Relaxed crystal structures

Zn3MoO6 (P63/mcm), relaxed in r2SCAN:
{"group": "P6_3/mcm", "cell": {"a": 5.187, "c": 10.623}, "sites": [["Zn", "2a", 0, 0, 0.25], ["Zn", "4d", "1/3", "2/3", 0], ["Mo", "2b", 0, 0, 0], ["O", "12k", 0.3017, 0, 0.1045]]}

Zn3MoO6 (Pa-3), relaxed in r2SCAN:
{"group": "Pa-3", "cell": {"a": 9.884}, "sites": [["Zn", "24d", 0.4072, 0.2473, 0.1358], ["Mo", "8c", 0.1169, 0.1169, 0.1169], ["O", "24d", 0.1951, 0.0592, 0.9629], ["O", "24d", 0.0904, 0.2171, 0.3029]]}

Zn3MoO6 (R3), relaxed in r2SCAN:
{"group": "R3", "cell": {"a": 5.497, "c": 14.804}, "sites": [["Mo", "3a", 0, 0, 0], ["Zn", "9b", 0.6287, -0.003, 0.1469], ["O", "9b", 0.2939, -0.0013, 0.1057], ["O", "9b", 0.7288, 0.0251, 0.9459]]}

Zn4MoO7 (R3), relaxed in r2SCAN:
{"group": "R3", "cell": {"a": 5.513, "c": 24.303}, "sites": [["Mo", "3a", 0, 0, 0], ["O", "3a", 0, 0, 0.0733], ["Zn", "3a", 0, 0, 0.1494], ["O", "9b", 0.3055, 0.001, 0.197], ["Zn", "9b", 0.6346, -0.006, 0.2241], ["O", "9b", 0.7195, 0.0266, 0.9717]]}

Zn3MoO6 (P3), relaxed in r2SCAN:
{"group": "P3", "cell": {"a": 5.582, "c": 45.235}, "sites": [["Mo", "1a", 0, 0, 0], ["O", "3d", 0.2931, -0.0024, 0.0342], ["Zn", "3d", 0.6311, 0.0008, 0.048], ["O", "3d", 0.6597, 0.0004, 0.0915], ["Zn", "3d", 0.3269, -0.0003, 0.1057], ["O", "3d", 0.332, -0.0001, 0.1493], ["Zn", "3d", 0.6656, 0.0001, 0.1636], ["O", "3d", 0.6665, 0, 0.2072], ["Zn", "3d", 0.3331, 0, 0.2214], ["O", "3d", 0.3331, -0.0001, 0.265], ["Zn", "3d", 0.6618, 0.0001, 0.2793], ["O", "3d", 0.7067, 0.0004, 0.3222], ["Mo", "1a", 0, 0, 0.3371], ["O", "1a", 0, 0, 0.3761], ["Zn", "1a", 0, 0, 0.4181], ["O", "3d", 0.6533, 0.7203, 0.4342], ["Mo", "1b", "1/3", "2/3", 0.4474], ["O", "1b", "1/3", "2/3", 0.4865], ["Zn", "1b", "1/3", "2/3", 0.5284], ["O", "3d", 0.9866, 0.5996, 0.5446], ["Mo", "1c", "2/3", "1/3", 0.5578], ["O", "1c", "2/3", "1/3", 0.5969], ["Zn", "1c", "2/3", "1/3", 0.6388], ["O", "3d", 0.3199, 0.0538, 0.655], ["Mo", "1a", 0, 0, 0.6683], ["O", "1a", 0, 0, 0.7073], ["Zn", "1a", 0, 0, 0.7492], ["O", "3d", 0.6533, 0.9329, 0.7655], ["Mo", "1b", "1/3", "2/3", 0.7787], ["O", "1b", "1/3", "2/3", 0.8177], ["Zn", "1b", "1/3", "2/3", 0.8597], ["O", "3d", 0.9865, 0.387, 0.8758], ["Mo", "1c", "2/3", "1/3", 0.8891], ["O", "1c", "2/3", "1/3", 0.9281], ["Zn", "1c", "2/3", "1/3", 0.9701], ["O", "3d", 0.3052, 0.258, 0.9834]]}

Zn3MoO6 (R3), relaxed in r2SCAN:
{"group": "R3", "cell": {"a": 8.664, "c": 10.214}, "sites": [["Mo", "3a", 0, 0, 0.02], ["Mo", "3a", 0, 0, 0.4962], ["Zn", "9b", 0.0521, 0.2992, 0.2243], ["Zn", "9b", 0.9734, 0.7505, 0.7951], ["O", "9b", 0.0245, 0.1946, 0.3986], ["O", "9b", 0.9833, 0.8086, 0.6071], ["O", "9b", 0.1741, 0.1866, 0.1124], ["O", "9b", 0.8166, 0.8316, 0.8864]]}

Zn3MoO6 (P-421m), relaxed in r2SCAN:
{"group": "P-42_1m", "cell": {"a": 4.637, "c": 10.899}, "sites": [["Zn", "2c", 0, 0.5, 0.0048], ["Zn", "4d", 0, 0, 0.203], ["Mo", "2c", 0, 0.5, 0.4172], ["O", "4e", 0.2045, 0.7045, 0.2963], ["O", "4e", 0.2297, 0.7297, 0.5514], ["O", "4e", 0.2437, 0.7437, 0.8988]]}

Zn3MoO6 (P-421m), relaxed in r2SCAN:
{"group": "P-42_1m", "cell": {"a": 4.592, "c": 43.302}, "sites": [["Zn", "2a", 0, 0, 0], ["O", "4e", 0.2498, 0.7498, 0.0259], ["Zn", "2c", 0, 0.5, 0.0519], ["Zn", "2c", 0, 0.5, 0.9482], ["O", "4e", 0.2497, 0.7497, 0.9222], ["Zn", "4d", 0, 0, 0.1037], ["O", "4e", 0.2482, 0.7482, 0.1296], ["Zn", "2c", 0, 0.5, 0.1561], ["Zn", "2c", 0, 0.5, 0.845], ["O", "4e", 0.2462, 0.7462, 0.8185], ["Zn", "4d", 0, 0, 0.2075], ["O", "4e", 0.208, 0.708, 0.2315], ["Mo", "2c", 0, 0.5, 0.2615], ["O", "4e", 0.2278, 0.7278, 0.7299], ["O", "4e", 0.218, 0.718, 0.2978], ["Mo", "2c", 0, 0.5, 0.694], ["O", "4e", 0.1993, 0.6993, 0.6651], ["Zn", "2c", 0, 0.5, 0.3338], ["Zn", "2c", 0, 0.5, 0.6225], ["O", "4e", 0.2001, 0.7001, 0.376], ["Mo", "2c", 0, 0.5, 0.4046], ["O", "4e", 0.2169, 0.7169, 0.5868], ["O", "4e", 0.217, 0.717, 0.4422], ["Mo", "2c", 0, 0.5, 0.5491], ["O", "4e", 0.2003, 0.7003, 0.5205], ["Zn", "2c", 0, 0.5, 0.4777]]}

Zn3MoO6 (P2), relaxed in r2SCAN:
{"group": "P2", "cell": {"a": 4.635, "b": 41.362, "c": 4.764, "beta": 90.04}, "sites": [["Mo", "1b", 0, 0.9749, 0.5], ["Mo", "1a", 0, 0.0268, 0], ["O", "2e", 0.2194, 0.9865, 0.2055], ["O", "2e", 0.2263, 0.0144, 0.6921], ["O", "2e", 0.2524, 0.0533, 0.1595], ["O", "2e", 0.2152, 0.9442, 0.6978], ["Zn", "1d", 0.5, 0.0439, 0.5], ["Zn", "1c", 0.5, 0.0972, 0], ["Mo", "1b", 0, 0.1145, 0.5], ["Mo", "1a", 0, 0.1682, 0], ["O", "2e", 0.22, 0.1269, 0.1888], ["O", "2e", 0.22, 0.1559, 0.6888], ["O", "2e", 0.255, 0.1945, 0.1589], ["O", "2e", 0.2552, 0.0883, 0.6588], ["Zn", "1d", 0.5, 0.1853, 0.5], ["Zn", "1c", 0.5, 0.2384, 0], ["Mo", "1b", 0, 0.2559, 0.5], ["Mo", "1a", 0, 0.3093, 0], ["O", "2e", 0.2196, 0.2682, 0.1879], ["O", "2e", 0.2201, 0.2973, 0.6887], ["O", "2e", 0.2575, 0.3354, 0.1606], ["O", "2e", 0.2551, 0.2297, 0.6584], ["Zn", "1d", 0.5, 0.3278, 0.5], ["Zn", "1c", 0.5, 0.3756, 0], ["O", "2e", 0.2351, 0.3719, 0.666], ["Mo", "1b", 0, 0.4005, 0.5], ["O", "2e", 0.2577, 0.41, 0.2076], ["O", "2e", 0.2447, 0.4386, 0.7254], ["Mo", "1c", 0.5, 0.4479, 0], ["O", "2e", 0.2922, 0.479, 0.2016], ["Zn", "1a", 0, 0.5036, 0], ["Zn", "1d", 0.5, 0.5018, 0.5], ["O", "2e", 0.2477, 0.5291, 0.7435], ["Zn", "1b", 0, 0.5557, 0.5], ["Zn", "1c", 0.5, 0.5544, 0], ["O", "2e", 0.2517, 0.5812, 0.2476], ["Zn", "1a", 0, 0.6072, 0], ["Zn", "1d", 0.5, 0.6071, 0.5], ["O", "2e", 0.2498, 0.6333, 0.7494], ["Zn", "1b", 0, 0.6594, 0.5], ["Zn", "1c", 0.5, 0.6592, 0], ["O", "2e", 0.2501, 0.6855, 0.2497], ["Zn", "1a", 0, 0.7115, 0], ["Zn", "1d", 0.5, 0.7114, 0.5], ["O", "2e", 0.2499, 0.7376, 0.7497], ["Zn", "1b", 0, 0.7636, 0.5], ["Zn", "1c", 0.5, 0.7635, 0], ["O", "2e", 0.2499, 0.7898, 0.2492], ["Zn", "1a", 0, 0.8159, 0], ["Zn", "1d", 0.5, 0.8156, 0.5], ["O", "2e", 0.2489, 0.8419, 0.7472], ["Zn", "1b", 0, 0.8685, 0.5], ["Zn", "1c", 0.5, 0.8672, 0], ["O", "2e", 0.2494, 0.894, 0.241], ["Zn", "1a", 0, 0.922, 0], ["Zn", "1d", 0.5, 0.9183, 0.5]]}

Zn3MoO6 (Pban), relaxed in r2SCAN:
{"group": "Pban", "origin": 2, "cell": {"a": 4.685, "b": 21.904, "c": 4.723}, "sites": [["Zn", "2a", 0.25, 0.25, 0], ["Zn", "2c", 0.75, 0.25, 0.5], ["Zn", "4i", 0.25, 0.65, 0], ["Zn", "4j", 0.25, 0.1528, 0.5], ["Mo", "4i", 0.25, 0.0474, 0], ["O", "8m", 0.0044, 0.7009, 0.2506], ["O", "8m", 0.0384, 0.5243, 0.2259], ["O", "8m", 0.0501, 0.1061, 0.7901]]}

Zn3MoO6 (P1), relaxed in r2SCAN:
{"group": "P1", "cell": {"a": 32.305, "b": 5.755, "c": 5.061, "alpha": 88.88, "beta": 89.83, "gamma": 83.33}, "sites": [["Mo", "1a", 0, 0.182, 0.25], ["Mo", "1a", -0.0104, 0.8281, 0.749], ["O", "1a", 0.0266, 0.8964, 0.4138], ["O", "1a", 0.0269, 0.1408, 0.9392], ["O", "1a", 0.9661, 0.1203, 0.5779], ["O", "1a", 0.967, 0.9081, 0.0514], ["O", "1a", 0.0288, 0.3866, 0.3971], ["O", "1a", 0.034, 0.6329, 0.8761], ["O", "1a", 0.9533, 0.6528, 0.6263], ["O", "1a", 0.9487, 0.3495, 0.1492], ["Zn", "1a", 0.0662, 0.6698, 0.2186], ["Zn", "1a", 0.0679, 0.3293, 0.7425], ["Mo", "1a", 0.1433, 0.1625, 0.233], ["Mo", "1a", 0.1343, 0.8001, 0.7241], ["O", "1a", 0.1692, 0.8612, 0.4038], ["O", "1a", 0.1708, 0.0845, 0.9265], ["O", "1a", 0.1083, 0.1028, 0.5525], ["O", "1a", 0.1064, 0.878, 0.0279], ["O", "1a", 0.1756, 0.3465, 0.3826], ["O", "1a", 0.1762, 0.6005, 0.8659], ["O", "1a", 0.1025, 0.6154, 0.5713], ["O", "1a", 0.1012, 0.3613, 0.0942], ["Zn", "1a", 0.2097, 0.6379, 0.2087], ["Zn", "1a", 0.211, 0.2853, 0.7353], ["Mo", "1a", 0.2866, 0.1228, 0.2207], ["Mo", "1a", 0.2779, 0.7598, 0.7124], ["O", "1a", 0.3127, 0.8205, 0.3939], ["O", "1a", 0.3147, 1.0445, 0.917], ["O", "1a", 0.2519, 1.0623, 0.5413], ["O", "1a", 0.2503, 0.8385, 0.0188], ["O", "1a", 0.3187, 0.3075, 0.3716], ["O", "1a", 0.3197, 0.559, 0.852], ["O", "1a", 0.2455, 0.5771, 0.5618], ["O", "1a", 0.2449, 0.3223, 0.0786], ["Zn", "1a", 0.3524, 0.5913, 0.2035], ["Zn", "1a", 0.3548, 0.2497, 0.724], ["Mo", "1a", 0.4314, 1.0839, 0.1951], ["Mo", "1a", 0.4202, 0.7318, 0.6991], ["O", "1a", 0.4545, 0.7925, 0.3724], ["O", "1a", 0.4542, 0.9999, 0.8947], ["O", "1a", 0.3947, 1.0226, 0.5302], ["O", "1a", 0.3931, 0.7836, 0.0095], ["O", "1a", 0.4716, 0.2452, 0.3104], ["O", "1a", 0.4698, 0.5625, 0.8011], ["O", "1a", 0.3913, 0.5294, 0.5478], ["O", "1a", 0.3884, 0.2864, 0.0688], ["Zn", "1a", 0.4845, 0.5401, 0.1873], ["Zn", "1a", 0.532, 0.6771, 0.7648], ["Zn", "1a", 0.5343, 0.9893, 0.2906], ["O", "1a", 0.5359, 0.67, 0.1573], ["O", "1a", 0.5351, 0.9883, 0.6607], ["Zn", "1a", 0.5851, 0.462, 0.2745], ["Zn", "1a", 0.5816, 0.1351, 0.7712], ["O", "1a", 0.5817, 0.4661, 0.6636], ["O", "1a", 0.5816, 0.1412, 0.1621], ["Zn", "1a", 0.6321, 0.6075, 0.7704], ["Zn", "1a", 0.6328, 0.937, 0.2723], ["O", "1a", 0.6342, 0.6093, 0.162], ["O", "1a", 0.6334, 0.9366, 0.6624], ["Zn", "1a", 0.6847, 0.4048, 0.2715], ["Zn", "1a", 0.6827, 1.0765, 0.7719], ["O", "1a", 0.6831, 0.4068, 0.6629], ["O", "1a", 0.683, 1.079, 0.1631], ["Zn", "1a", 0.7332, 0.5444, 0.7721], ["Zn", "1a", 0.7336, 0.8736, 0.2713], ["O", "1a", 0.7352, 0.545, 0.1633], ["O", "1a", 0.7332, 0.8744, 0.6626], ["Zn", "1a", 0.7865, 0.3418, 0.2704], ["Zn", "1a", 0.7821, 1.0172, 0.7735], ["O", "1a", 0.7841, 0.3456, 0.6625], ["O", "1a", 0.7834, 1.0167, 0.1631], ["Zn", "1a", 0.8328, 0.4919, 0.7774], ["Zn", "1a", 0.8354, 0.8127, 0.2694], ["O", "1a", 0.8375, 0.4838, 0.1654], ["O", "1a", 0.8333, 0.8166, 0.6596], ["Zn", "1a", 0.8894, 0.274, 0.2716], ["Zn", "1a", 0.8764, 0.9835, 0.7901], ["O", "1a", 0.8829, 0.2949, 0.6577], ["O", "1a", 0.8814, 0.9696, 0.1568], ["Zn", "1a", 0.936, 0.3717, 0.7749]]}

Zn3MoO6 (Pnma), relaxed in r2SCAN:
{"group": "Pnma", "cell": {"a": 28.953, "b": 6.479, "c": 5.161}, "sites": [["Zn", "4a", 0, 0, 0], ["Zn", "4c", 0.1273, 0.25, 0.0467], ["Zn", "4c", 0.1857, 0.25, 0.5521], ["Zn", "4c", 0.3154, 0.25, 0.0695], ["Zn", "8d", 0.2183, 0.5097, 0.0661], ["Mo", "4c", 0.0622, 0.25, 0.5172], ["Mo", "4c", 0.3942, 0.25, 0.5964], ["O", "4c", 0.039, 0.25, 0.1868], ["O", "4c", 0.1213, 0.25, 0.6774], ["O", "4c", 0.1905, 0.25, 0.1751], ["O", "4c", 0.3167, 0.25, 0.6915], ["O", "4c", 0.3746, 0.25, 0.2753], ["O", "4c", 0.4565, 0.25, 0.5738], ["O", "8d", 0.0363, 0.0427, 0.6698], ["O", "8d", 0.1101, 0.0001, 0.2519], ["O", "8d", 0.2167, 0.0012, 0.6829]]}

Zn3MoO6 (Pna21), relaxed in r2SCAN+rVV10:
{"group": "Pna2_1", "cell": {"a": 5.173, "b": 8.819, "c": 9.554}, "sites": [["Zn", "4a", 0.1802, 0.168, 0], ["Zn", "4a", 0.1895, 0.8464, 0.2447], ["Zn", "4a", 0.1888, 0.8533, 0.8116], ["Mo", "4a", 0.1737, 0.5314, 0.018], ["O", "4a", 0.0229, 0.3418, 0.8861], ["O", "4a", 0.0308, 0.9915, 0.3857], ["O", "4a", 0.0411, 0.6618, 0.8826], ["O", "4a", 0.1299, 0.4953, 0.608], ["O", "4a", 0.1587, 0.1619, 0.6304], ["O", "4a", 0.1693, 0.8522, 0.6118]]}
